Relaxed structures: Fm-3m NbN(100) on Pnma NiSi(111)

8 cells of NbN(100) on 2 of NiSi(111), with [01-1] along [1-10]; the film is strained by +1.5% and −3.6% in the plane and +0.7% along its normal. The learned potential PET-MAD placed the film on the substrate, for up to three pairs of terminations. DFT then relaxed up to 6 Å on each side of the interface, with the rest of the substrate held and the rest of the film rigid, and the same atoms of each slab alone.

The interface (48 N, 48 Nb, 40 Ni and 40 Si atoms), relaxed in r2SCAN+rVV10:
176
Lattice="6.0976 0 0 2.4637 12.4527 0 0 0 38.4" pbc="T T F"
Si 3.081 2.707 7.07
Si 7.362 8.934 7.07
Si 1.303 5.717 7.239
Si 5.584 11.944 7.239
Si 0.781 0.235 7.25
Ni 4.714 1.145 7.262
Si 5.062 6.461 7.25
Ni 2.897 7.371 7.262
Ni 3.524 4.868 7.512
Ni 7.805 11.094 7.512
Si 5.37 3.432 7.641
Si 3.553 9.659 7.641
Ni 1.428 3.71 8.378
Ni 5.708 9.936 8.378
Ni 2.388 1.226 8.699
Ni 6.668 7.452 8.699
Si 4.646 1.576 9.443
Si 2.829 7.802 9.443
Ni 0.241 0.023 9.611
Ni 4.521 6.249 9.611
Si 3.125 4.47 9.758
Si 6.778 5.456 9.793
Si 7.406 10.696 9.758
Si 4.961 11.682 9.793
Ni 5.377 3.718 10.009
Ni 3.56 9.944 10.009
Si 0.983 2.192 10.155
Si 5.264 8.418 10.155
Ni 3.217 2.489 10.928
Ni 7.498 8.715 10.928
Ni 4.185 0.007 11.163
Ni 2.368 6.234 11.163
Si 0.335 0.31 11.891
Si 4.616 6.536 11.891
Ni 6.324 5.009 12.102
Ni 4.508 11.235 12.102
Si 4.916 3.246 12.245
Si 3.099 9.472 12.245
Si 2.475 4.249 12.304
Si 6.756 10.476 12.304
Ni 1.067 2.486 12.447
Ni 5.347 8.712 12.447
Si 2.776 0.959 12.659
Si 7.056 7.185 12.659
Ni 5.039 1.268 13.386
Ni 3.216 7.492 13.398
Ni 4.176 4.989 13.646
Ni 2.39 11.229 13.644
Si 6.443 5.282 14.358
Si 4.643 11.528 14.385
Ni 2.032 3.763 14.641
Ni 6.356 10.02 14.596
Si 4.938 8.269 14.722
Si 0.622 2.015 14.782
Si 2.492 9.259 14.835
Ni 2.899 1.248 14.919
Si 4.27 3.009 14.854
Ni 7.184 7.458 14.939
Si 2.75 5.907 15.142
Si 7.134 12.224 15.145
Ni 4.984 6.258 15.765
Ni 0.845 0.035 15.923
Ni 5.979 3.809 16.127
Ni 4.224 10.024 16.17
Si 6.511 10.397 16.854
Ni 1.964 8.818 17.05
Si 1.916 4.126 17.136
Si 2.713 0.773 17.163
Ni 4.221 2.538 17.235
Si 6.53 7.153 17.192
Si 4.1 7.967 17.154
Ni 4.918 0 17.411
Ni 2.583 6.371 17.389
Si 6.394 1.782 17.452
Si 4.279 4.822 17.457
Si 2.912 10.902 17.791
Ni 6.337 5.228 18.291
Ni 5.729 8.883 18.384
Ni 5.189 11.36 18.375
Ni 2.247 2.435 18.535
Nb 4.302 6.839 19.638
Nb 4.466 0.891 19.671
Nb 4.354 3.833 19.852
Nb 7.344 7.073 19.907
Nb 7.3 10.197 19.951
Nb 1.436 0.703 20.198
N 5.826 5.419 20.201
N 2.692 8.499 20.204
Nb 3.955 10.157 20.222
Nb 1.284 3.931 20.315
N 2.833 5.423 20.309
N 5.659 8.526 20.253
N 5.605 11.738 20.3
N 2.937 2.323 20.351
N 5.854 2.32 20.371
N 2.367 11.827 20.423
N 7.24 6.995 22.117
N 4.199 7.051 22.166
N 7.202 10.025 22.23
N 1.536 0.693 22.372
N 4.361 3.902 22.414
N 1.193 4.054 22.445
Nb 2.767 5.485 22.45
Nb 2.679 8.489 22.418
N 4.068 10.176 22.404
N 4.456 0.892 22.485
Nb 6.058 2.301 22.492
Nb 2.787 2.442 22.499
Nb 5.668 5.581 22.498
Nb 5.661 8.562 22.451
Nb 5.705 11.617 22.504
Nb 2.359 11.761 22.544
Nb 7.304 7.046 24.309
Nb 4.248 7.054 24.513
Nb 7.046 10.185 24.518
Nb 1.301 0.869 24.609
Nb 1.434 3.862 24.599
Nb 4.665 0.72 24.686
N 2.999 2.207 24.664
N 5.837 2.536 24.666
Nb 4.19 4.016 24.677
N 5.861 5.454 24.666
N 2.666 5.622 24.73
N 5.824 8.462 24.734
N 2.6 8.625 24.663
Nb 4.256 10.037 24.695
N 2.609 11.513 24.708
N 5.447 11.828 24.651
N 1.451 0.825 26.84
N 4.5 0.825 26.84
Nb 2.904 2.382 26.84
Nb 5.952 2.382 26.84
N 1.305 3.938 26.84
N 4.354 3.938 26.84
Nb 2.757 5.495 26.84
Nb 5.806 5.495 26.84
N 4.207 7.051 26.84
N 7.256 7.051 26.84
Nb 2.611 8.609 26.84
Nb 5.66 8.609 26.84
N 4.061 10.165 26.84
N 7.11 10.165 26.84
Nb 2.465 11.722 26.84
Nb 5.514 11.722 26.84
N 2.902 2.383 29.01
N 5.95 2.383 29.01
N 2.755 5.496 29.01
N 5.804 5.496 29.01
N 2.609 8.609 29.01
N 5.658 8.609 29.01
N 2.463 11.722 29.01
N 5.512 11.722 29.01
Nb 1.451 0.827 29.217
Nb 4.5 0.827 29.217
Nb 1.305 3.94 29.217
Nb 4.354 3.94 29.217
Nb 4.207 7.053 29.217
Nb 7.256 7.053 29.217
Nb 4.061 10.166 29.217
Nb 7.11 10.166 29.217
Nb 2.91 2.38 31.14
Nb 5.959 2.38 31.14
Nb 2.764 5.493 31.14
Nb 5.813 5.493 31.14
Nb 2.618 8.607 31.14
Nb 5.667 8.607 31.14
Nb 2.472 11.72 31.14
Nb 5.52 11.72 31.14
N 1.459 0.825 31.426
N 4.508 0.825 31.426
N 1.312 3.938 31.426
N 4.361 3.938 31.426
N 4.215 7.051 31.426
N 7.264 7.051 31.426
N 4.069 10.164 31.426
N 7.118 10.164 31.426

The strained slab of Fm-3m NbN(100) alone (48 N and 48 Nb atoms), relaxed in r2SCAN+rVV10:
96
Lattice="6.0976 0 0 2.4637 12.4527 0 0 0 25.6" pbc="T T F"
N 2.572 11.964 6.976
N 5.626 11.954 6.975
N 3.05 2.592 7.054
N 6.062 2.619 7.096
N 2.842 5.745 7.131
N 5.945 5.71 7.137
N 2.724 8.845 7.118
N 5.731 8.869 7.098
Nb 1.582 1.04 7.369
Nb 4.629 1.036 7.355
Nb 1.457 4.119 7.428
Nb 4.443 4.202 7.432
Nb 4.337 7.251 7.446
Nb 7.33 7.338 7.445
Nb 4.147 10.444 7.373
Nb 7.215 10.415 7.385
Nb 2.574 11.951 9.319
Nb 5.607 11.968 9.272
Nb 6.207 2.549 9.364
Nb 2.931 2.669 9.374
Nb 3.016 5.66 9.433
Nb 5.777 5.793 9.432
Nb 5.881 8.78 9.405
Nb 2.571 8.901 9.394
N 1.609 0.993 9.525
N 4.6 1.095 9.451
N 4.553 4.036 9.541
N 1.367 4.289 9.525
N 7.428 7.151 9.538
N 4.24 7.426 9.547
N 4.189 10.352 9.469
N 7.161 10.481 9.533
N 5.617 11.985 11.533
N 6.154 2.49 11.609
N 2.983 2.666 11.628
N 2.634 8.983 11.63
N 2.574 11.952 11.602
N 2.94 5.597 11.663
N 5.852 5.848 11.664
N 5.807 8.779 11.65
Nb 1.651 0.989 11.833
Nb 4.584 1.09 11.813
Nb 4.623 4.072 11.793
Nb 1.288 4.224 11.788
Nb 7.508 7.228 11.785
Nb 4.164 7.375 11.785
Nb 4.219 10.385 11.802
Nb 7.098 10.494 11.824
N 1.57 1.044 13.918
N 4.619 1.044 13.918
Nb 3.023 2.602 13.917
Nb 6.072 2.602 13.917
N 1.424 4.158 13.918
N 4.473 4.158 13.918
Nb 2.877 5.715 13.917
Nb 5.925 5.715 13.917
N 4.327 7.271 13.918
N 7.375 7.271 13.918
Nb 2.73 8.828 13.917
Nb 5.779 8.828 13.917
N 4.18 10.384 13.918
N 7.229 10.384 13.918
Nb 2.584 11.941 13.917
Nb 5.633 11.941 13.917
N 3.021 2.602 16.087
N 6.069 2.602 16.087
N 2.874 5.715 16.087
N 5.923 5.715 16.087
N 2.728 8.829 16.087
N 5.777 8.829 16.087
N 2.582 11.942 16.087
N 5.631 11.942 16.087
Nb 1.57 1.046 16.295
Nb 4.619 1.046 16.295
Nb 1.424 4.159 16.295
Nb 4.473 4.159 16.295
Nb 4.327 7.273 16.295
Nb 7.375 7.273 16.295
Nb 4.18 10.386 16.295
Nb 7.229 10.386 16.295
Nb 3.03 2.6 18.217
Nb 6.078 2.6 18.217
Nb 2.883 5.713 18.217
Nb 5.932 5.713 18.217
Nb 2.737 8.826 18.217
Nb 5.786 8.826 18.217
Nb 2.591 11.939 18.217
Nb 5.64 11.939 18.217
N 1.578 1.044 18.504
N 4.627 1.044 18.504
N 1.432 4.157 18.504
N 4.48 4.157 18.504
N 4.334 7.271 18.504
N 7.383 7.271 18.504
N 4.188 10.384 18.504
N 7.237 10.384 18.504

The interface (48 N, 48 Nb, 40 Ni and 40 Si atoms), relaxed in r2SCAN+rVV10:
176
Lattice="6.0976 0 0 2.4637 12.4527 0 0 0 38.4" pbc="T T F"
Ni 2.74 0.942 6.978
Ni 7.02 7.168 6.978
Si 4.907 1.406 7.267
Si 3.09 7.633 7.267
Si 6.986 5.046 7.454
Si 5.169 11.272 7.454
Si 3.219 4.424 7.596
Ni 4.796 6.068 7.586
Si 7.499 10.65 7.596
Ni 2.979 12.294 7.586
Ni 5.401 3.553 7.849
Ni 3.584 9.779 7.849
Si 1.106 2.139 7.923
Si 5.387 8.365 7.923
Ni 3.313 2.45 8.785
Ni 7.594 8.677 8.785
Ni 2.422 6.186 8.995
Ni 6.703 12.412 8.995
Si 0.356 0.308 9.746
Si 4.637 6.534 9.746
Ni 6.357 5 9.892
Ni 4.54 11.226 9.892
Si 4.959 3.247 10.104
Si 2.502 4.207 10.108
Si 3.142 9.473 10.104
Si 6.783 10.433 10.108
Ni 1.093 2.459 10.276
Ni 5.373 8.685 10.276
Si 2.802 0.918 10.466
Si 7.083 7.145 10.466
Ni 5.034 1.245 11.22
Ni 3.217 7.471 11.22
Ni 4.192 4.991 11.483
Ni 2.376 11.217 11.483
Si 6.433 5.287 12.19
Si 4.616 11.514 12.19
Ni 2.044 3.76 12.402
Ni 6.324 9.986 12.402
Si 0.635 1.997 12.545
Si 4.916 8.223 12.545
Si 4.292 3 12.604
Si 2.475 9.226 12.604
Ni 2.884 1.237 12.747
Ni 7.164 7.463 12.747
Si 2.776 5.936 12.958
Si 7.056 12.162 12.958
Ni 5.032 6.243 13.7
Ni 3.2 12.446 13.676
Ni 6 3.745 13.942
Ni 4.206 9.985 13.941
Si 2.176 4.099 14.649
Si 6.418 10.269 14.743
Ni 3.828 2.513 14.886
Ni 2.057 8.745 14.851
Si 6.048 1.724 15.036
Si 2.419 0.739 15.071
Si 6.718 7.026 15.077
Si 4.304 8.004 15.129
Ni 2.889 6.244 15.236
Ni 7.132 12.436 15.292
Si 4.597 4.71 15.447
Si 2.809 10.936 15.418
Ni 6.859 5.035 16.124
Ni 1.59 2.574 16.303
Ni 5.07 11.244 16.322
Ni 5.981 8.703 16.505
Si 2.21 9.085 17.098
Si 3.786 2.875 17.164
Ni 5.584 1.404 17.366
Ni 3.821 7.581 17.431
Si 1.775 0.677 17.612
Si 2.339 5.919 17.644
Ni 2.858 11.344 17.626
Si 6.139 3.55 17.737
Ni 4.496 5.072 17.689
Si 6.048 6.705 17.681
Si 6.643 12.185 17.738
Si 4.494 9.703 18.166
Ni 6.799 10.085 18.33
Ni 2.192 3.787 18.449
Nb 3.496 1.612 19.555
Nb 0.474 1.716 19.82
Nb 6.329 4.879 19.999
N 4.612 9.527 20.04
N 7.573 9.546 20.035
N 1.956 3.178 20.317
Nb 6.386 7.838 20.326
Nb 3.089 7.997 20.299
Nb 2.95 11.037 20.315
N 2.028 0.287 20.446
N 4.956 3.156 20.367
Nb 3.488 4.802 20.414
Nb 5.985 11.239 20.406
N 5.114 0.281 20.459
N 1.782 6.308 20.46
N 4.804 6.425 20.502
Nb 7.761 9.484 22.281
Nb 4.559 9.644 22.287
N 6.465 4.756 22.399
N 3.57 1.671 22.535
N 0.441 1.804 22.506
Nb 4.859 3.333 22.497
N 3.255 7.93 22.504
N 6.136 8.114 22.515
Nb 2.038 0.25 22.598
Nb 5.177 0.181 22.57
Nb 2.027 3.222 22.571
N 3.271 4.982 22.556
Nb 4.925 6.349 22.608
Nb 1.604 6.511 22.571
N 3.046 11.109 22.556
N 6.146 11.07 22.56
N 4.645 9.548 24.639
N 7.744 9.559 24.552
Nb 0.603 1.644 24.732
Nb 3.379 1.859 24.742
N 5.085 3.136 24.73
N 1.782 3.461 24.741
Nb 3.499 4.766 24.725
Nb 6.248 4.93 24.687
N 2.229 0.064 24.776
N 5.009 0.307 24.76
N 1.818 6.306 24.765
N 4.677 6.564 24.778
Nb 6.301 7.96 24.775
Nb 3.069 8.063 24.765
Nb 6.247 10.976 24.803
Nb 3.015 11.205 24.786
Nb 2.052 0.192 26.927
Nb 5.101 0.192 26.927
N 0.454 1.748 26.927
N 3.502 1.748 26.927
Nb 1.906 3.305 26.927
Nb 4.955 3.305 26.927
N 3.356 4.861 26.927
N 6.405 4.861 26.927
Nb 1.76 6.418 26.927
Nb 4.809 6.418 26.927
N 3.21 7.974 26.927
N 6.259 7.974 26.927
Nb 4.662 9.531 26.927
Nb 7.711 9.531 26.927
N 3.064 11.087 26.927
N 6.112 11.087 26.927
N 2.05 0.192 29.096
N 5.099 0.192 29.096
N 1.904 3.305 29.096
N 4.953 3.305 29.096
N 1.758 6.418 29.096
N 4.807 6.418 29.096
N 4.66 9.531 29.096
N 7.709 9.531 29.096
Nb 0.454 1.749 29.304
Nb 3.503 1.749 29.304
Nb 3.356 4.862 29.304
Nb 6.405 4.862 29.304
Nb 3.21 7.976 29.304
Nb 6.259 7.976 29.304
Nb 3.064 11.089 29.304
Nb 6.112 11.089 29.304
Nb 2.059 0.19 31.227
Nb 5.108 0.19 31.227
Nb 1.913 3.303 31.227
Nb 4.962 3.303 31.227
Nb 1.767 6.416 31.227
Nb 4.816 6.416 31.227
Nb 4.669 9.529 31.227
Nb 7.718 9.529 31.227
N 0.461 1.747 31.513
N 3.51 1.747 31.513
N 3.364 4.861 31.513
N 6.413 4.861 31.513
N 3.217 7.974 31.513
N 6.266 7.974 31.513
N 3.071 11.087 31.513
N 6.12 11.087 31.513

The interface (48 N, 48 Nb, 40 Ni and 40 Si atoms), relaxed in r2SCAN+rVV10:
176
Lattice="6.0976 0 0 2.4637 12.4527 0 0 0 38.4" pbc="T T F"
Ni 1.601 3.507 6.734
Ni 5.882 9.733 6.734
Ni 2.669 1.095 7.13
Ni 6.949 7.321 7.13
Si 4.823 1.474 7.494
Si 3.006 7.7 7.494
Si 3.239 4.412 7.848
Si 6.86 5.252 7.794
Si 7.52 10.638 7.848
Si 5.043 11.479 7.794
Ni 4.702 6.112 7.862
Ni 2.885 12.338 7.862
Ni 5.396 3.598 8.149
Ni 3.579 9.825 8.149
Si 1.026 2.068 8.286
Si 5.306 8.295 8.286
Ni 3.312 2.448 9.086
Ni 7.593 8.675 9.086
Ni 2.393 6.184 9.214
Ni 6.674 12.41 9.214
Si 0.337 0.284 10.051
Si 4.617 6.51 10.051
Ni 6.358 5.004 10.19
Ni 4.541 11.231 10.19
Si 4.96 3.248 10.386
Si 2.504 4.221 10.38
Si 3.143 9.474 10.386
Si 6.785 10.447 10.38
Ni 1.095 2.46 10.56
Ni 5.375 8.687 10.56
Si 2.808 0.916 10.749
Si 7.089 7.143 10.749
Ni 5.029 1.247 11.505
Ni 3.212 7.473 11.505
Ni 4.19 4.987 11.774
Ni 2.373 11.213 11.774
Si 6.433 5.287 12.479
Si 4.616 11.514 12.479
Ni 2.044 3.76 12.69
Ni 6.324 9.986 12.69
Si 0.635 1.997 12.833
Si 4.916 8.223 12.833
Si 4.292 3 12.893
Si 2.475 9.226 12.893
Ni 2.884 1.237 13.036
Ni 7.164 7.463 13.036
Si 7.045 12.148 13.232
Si 2.775 5.928 13.29
Ni 0.741 -0.001 13.981
Ni 5.04 6.236 13.98
Ni 5.998 3.756 14.221
Ni 4.168 9.996 14.225
Si 2.137 4.056 14.999
Si 6.446 10.251 14.966
Ni 3.872 2.527 15.22
Si 2.426 0.813 15.317
Si 4.333 7.994 15.32
Ni 2.074 8.759 15.291
Si 6.09 1.765 15.387
Si 6.752 6.992 15.367
Ni 4.689 0.003 15.471
Ni 2.889 6.202 15.584
Si 4.603 4.674 15.705
Si 2.773 10.946 15.791
Ni 5.016 11.274 16.377
Ni 6.824 5.035 16.522
Ni 1.697 2.526 16.7
Ni 6.015 8.76 16.763
Ni 3.772 7.668 17.488
Si 2.073 9.163 17.626
Ni 5.75 1.287 17.66
Si 3.857 2.733 17.683
Si 6.766 11.909 17.689
Si 1.961 0.595 17.905
Ni 4.325 5.125 17.858
Si 2.246 6.087 17.981
Si 5.915 6.765 17.968
Si 6.226 3.535 18.144
Si 4.541 9.756 18.107
Ni 2.887 11.316 18.054
Nb 6.796 10.054 19.726
Nb 4.028 0.816 19.836
Nb 4 6.839 20.026
Nb 4.096 3.84 20.106
Nb 1.01 0.709 20.39
Nb 7.023 6.936 20.451
N 2.3 8.494 20.507
N 8.014 11.578 20.49
N 2.598 2.307 20.592
N 5.406 8.499 20.648
Nb 3.698 10.063 20.575
N 5.252 11.666 20.571
N 5.483 2.188 20.689
Nb 0.971 3.763 20.672
N 2.571 5.304 20.683
N 5.462 5.372 20.756
Nb 8.287 11.493 22.521
Nb 5.158 11.646 22.606
N 1.143 0.634 22.717
Nb 2.499 2.303 22.715
N 6.987 6.849 22.715
N 3.835 7.038 22.657
Nb 2.207 8.591 22.732
N 6.707 10.109 22.693
N 4.183 0.681 22.836
Nb 5.738 2.17 22.761
N 4.081 3.719 22.75
N 0.92 3.934 22.799
Nb 2.553 5.323 22.794
Nb 5.455 8.423 22.776
N 3.821 10.006 22.819
Nb 5.332 5.444 22.871
N 8.22 11.601 24.834
N 2.713 2.096 24.945
Nb 1.161 3.708 24.909
Nb 4.034 6.878 24.904
N 2.364 8.368 24.95
Nb 6.853 9.961 24.936
N 5.202 11.585 24.943
Nb 4.305 0.62 25.047
Nb 1.077 0.736 25.022
N 5.58 2.357 24.978
Nb 3.898 3.876 25.002
N 5.592 5.207 25.031
N 2.346 5.527 25.019
Nb 6.795 7.002 24.999
N 5.215 8.632 24.986
Nb 3.603 10.128 25.059
N 1.155 0.68 27.169
N 4.204 0.68 27.169
Nb 2.608 2.237 27.169
Nb 5.656 2.237 27.169
N 1.009 3.793 27.169
N 4.058 3.793 27.169
Nb 2.462 5.35 27.169
Nb 5.51 5.35 27.169
N 3.911 6.906 27.169
N 6.96 6.906 27.169
Nb 2.315 8.463 27.169
Nb 5.364 8.463 27.169
N 3.765 10.019 27.169
N 6.814 10.019 27.169
Nb 5.218 11.576 27.169
Nb 8.267 11.576 27.169
N 2.606 2.237 29.339
N 5.654 2.237 29.339
N 2.459 5.351 29.339
N 5.508 5.351 29.339
N 2.313 8.464 29.339
N 5.362 8.464 29.339
N 5.216 11.577 29.339
N 8.264 11.577 29.339
Nb 1.155 0.681 29.546
Nb 4.204 0.681 29.546
Nb 1.009 3.795 29.546
Nb 4.058 3.795 29.546
Nb 3.912 6.908 29.546
Nb 6.96 6.908 29.546
Nb 3.765 10.021 29.546
Nb 6.814 10.021 29.546
Nb 2.615 2.235 31.469
Nb 5.663 2.235 31.469
Nb 2.468 5.348 31.469
Nb 5.517 5.348 31.469
Nb 2.322 8.461 31.469
Nb 5.371 8.461 31.469
Nb 5.224 11.574 31.469
Nb 8.273 11.574 31.469
N 1.163 0.679 31.755
N 4.212 0.679 31.755
N 1.017 3.793 31.755
N 4.065 3.793 31.755
N 3.919 6.906 31.755
N 6.968 6.906 31.755
N 3.773 10.019 31.755
N 6.822 10.019 31.755
